Relaxed structures: I-4 ZnIn2Te4(100) on I-42d CuInTe2(001)

1 cell of ZnIn2Te4(100) on 2 of CuInTe2(001), with [010] along [100]; the film is strained by +0.9% and +0.3% in the plane and −0.4% along its normal. The learned potential PET-MAD placed the film on the substrate, for up to three pairs of terminations. DFT then relaxed up to 6 Å on each side of the interface, with the rest of the substrate held and the rest of the film rigid, and the same atoms of each slab alone.

The interface (16 Cu, 32 In, 64 Te and 8 Zn atoms), relaxed in r2SCAN+rVV10:
120
Lattice="6.2088 0 0 0 12.4177 0 0 0 64" pbc="T T F"
Te 1.667 4.446 7.014
Te 1.667 10.655 7.014
Cu 0.487 3.672 9.044
Cu 0.487 9.881 9.044
In 2.628 5.711 9.133
In 2.628 11.92 9.133
Te 1.563 1.746 10.45
Te 1.563 7.954 10.45
Te 4.738 4.439 10.502
Te 4.738 10.648 10.502
Cu 3.118 3.091 12.022
Cu 3.118 9.3 12.022
In 0.004 0.044 12.071
In 0.004 6.253 12.071
Te 4.444 1.552 13.597
Te 1.765 4.657 13.597
Te 4.444 7.761 13.597
Te 1.765 10.865 13.597
Cu 3.104 0 15.148
In 0 3.104 15.148
Cu 3.104 6.209 15.148
In 0 9.313 15.148
Te 1.552 1.34 16.699
Te 4.657 4.869 16.699
Te 1.552 7.549 16.699
Te 4.657 11.078 16.699
Cu 0 0 18.25
In 3.104 3.104 18.25
Cu 0 6.209 18.25
In 3.104 9.313 18.25
Te 4.869 1.552 19.801
Te 1.34 4.657 19.801
Te 4.869 7.761 19.801
Te 1.34 10.865 19.801
In 3.104 0 21.351
Cu 0 3.104 21.351
In 3.104 6.209 21.351
Cu 0 9.313 21.351
Te 1.552 1.765 22.902
Te 4.657 4.444 22.902
Te 1.552 7.973 22.902
Te 4.657 10.653 22.902
In 0 0 24.453
Cu 3.104 3.104 24.453
In 0 6.209 24.453
Cu 3.104 9.313 24.453
Te 4.444 1.552 26.004
Te 1.765 4.657 26.004
Te 4.444 7.761 26.004
Te 1.765 10.865 26.004
Cu 3.102 0.002 27.546
In 0.021 9.294 27.544
In 6.189 3.124 27.553
Cu 3.103 6.208 27.566
Te 1.561 1.363 29.083
Te 4.659 4.877 29.121
Te 1.519 7.515 29.119
Te 4.662 11.074 29.078
Cu 6.183 0.045 30.602
In 3.21 9.208 30.587
In 2.985 3.21 30.666
Cu 0.002 6.169 30.747
Te 4.827 1.58 32.144
Te 1.452 10.943 32.072
Te 1.545 4.861 32.324
Te 4.585 7.478 32.257
Zn 0.114 3.209 33.714
In 3.128 0.057 33.785
In 6.116 9.224 33.764
Te 4.57 4.758 35.015
Te 1.78 7.668 35.159
Te 1.32 1.498 35.359
Te 4.741 10.954 35.498
In 3.113 3.137 36.781
In 6.202 6.213 36.779
Zn 3.082 9.31 36.785
Te 1.462 10.957 38.084
Te 4.872 1.488 38.225
Te 4.435 7.696 38.401
Te 1.63 4.747 38.536
In 3.098 0.011 39.843
Zn 6.205 3.115 39.847
In 6.205 9.328 39.845
Te 4.567 4.748 41.148
Te 1.767 7.697 41.288
Te 1.33 1.487 41.464
Te 4.735 10.955 41.599
In 3.101 3.119 42.908
In 6.203 6.219 42.906
Zn 3.1 9.324 42.911
Te 1.462 10.957 44.211
Te 4.872 1.488 44.352
Te 4.435 7.696 44.527
Te 1.63 4.747 44.662
In 3.098 0.011 45.969
Zn 6.205 3.115 45.974
In 6.205 9.328 45.971
Te 4.567 4.748 47.274
Te 1.767 7.697 47.415
Te 1.33 1.487 47.591
Te 4.735 10.955 47.726
In 3.101 3.119 49.035
In 6.203 6.219 49.032
Zn 3.1 9.324 49.037
Te 1.462 10.957 50.337
Te 4.872 1.488 50.478
Te 4.435 7.696 50.654
Te 1.63 4.747 50.789
Zn 6.199 3.09 52.096
In 0.004 9.34 52.093
In 3.112 12.415 52.086
Te 4.7 4.843 53.406
Te 1.671 7.599 53.511
Te 1.338 1.457 53.742
Te 4.729 10.958 53.87
In 2.686 3.638 54.807
Zn 3.496 8.852 54.849
In 6.164 6.332 55.43
Te 4.56 7.926 56.931
Te 1.468 4.601 57

The strained slab of I-4 ZnIn2Te4(100) alone (16 In, 32 Te and 8 Zn atoms), relaxed in r2SCAN+rVV10:
56
Lattice="6.2088 0 0 0 12.4177 0 0 0 38.4" pbc="T T F"
Te 1.627 10.783 6.642
Te 4.736 1.731 6.709
In 3.126 0.122 8.175
Zn 5.82 2.625 8.788
In 0.385 9.859 8.833
Te 4.582 4.744 9.758
Te 1.745 7.665 9.888
Te 1.434 1.38 10.13
Te 4.572 11.049 10.228
In 3.092 3.131 11.538
In 6.187 6.206 11.548
Zn 3.096 9.285 11.544
Te 1.459 10.954 12.846
Te 4.868 1.485 12.987
Te 4.431 7.694 13.163
Te 1.627 4.744 13.298
In 3.095 0.008 14.604
Zn 6.201 3.113 14.609
In 6.202 9.325 14.607
Te 4.563 4.745 15.909
Te 1.763 7.694 16.05
Te 1.327 1.485 16.226
Te 4.731 10.953 16.361
In 3.097 3.117 17.67
In 6.199 6.217 17.668
Zn 3.097 9.322 17.672
Te 1.459 10.954 18.973
Te 4.868 1.485 19.114
Te 4.431 7.694 19.289
Te 1.627 4.744 19.424
In 3.095 0.008 20.731
Zn 6.201 3.113 20.736
In 6.202 9.325 20.733
Te 4.563 4.745 22.036
Te 1.763 7.694 22.177
Te 1.327 1.485 22.353
Te 4.731 10.953 22.488
In 3.097 3.117 23.797
In 6.199 6.217 23.794
Zn 3.097 9.322 23.799
Te 1.459 10.954 25.099
Te 4.868 1.485 25.24
Te 4.431 7.694 25.416
Te 1.627 4.744 25.551
In 3.109 12.413 26.848
Zn 6.195 3.087 26.858
In 0 9.337 26.855
Te 4.697 4.84 28.167
Te 1.668 7.597 28.273
Te 1.334 1.454 28.504
Te 4.725 10.956 28.632
In 2.682 3.635 29.569
Zn 3.492 8.849 29.611
In 6.161 6.329 30.192
Te 4.557 7.924 31.693
Te 1.464 4.599 31.761
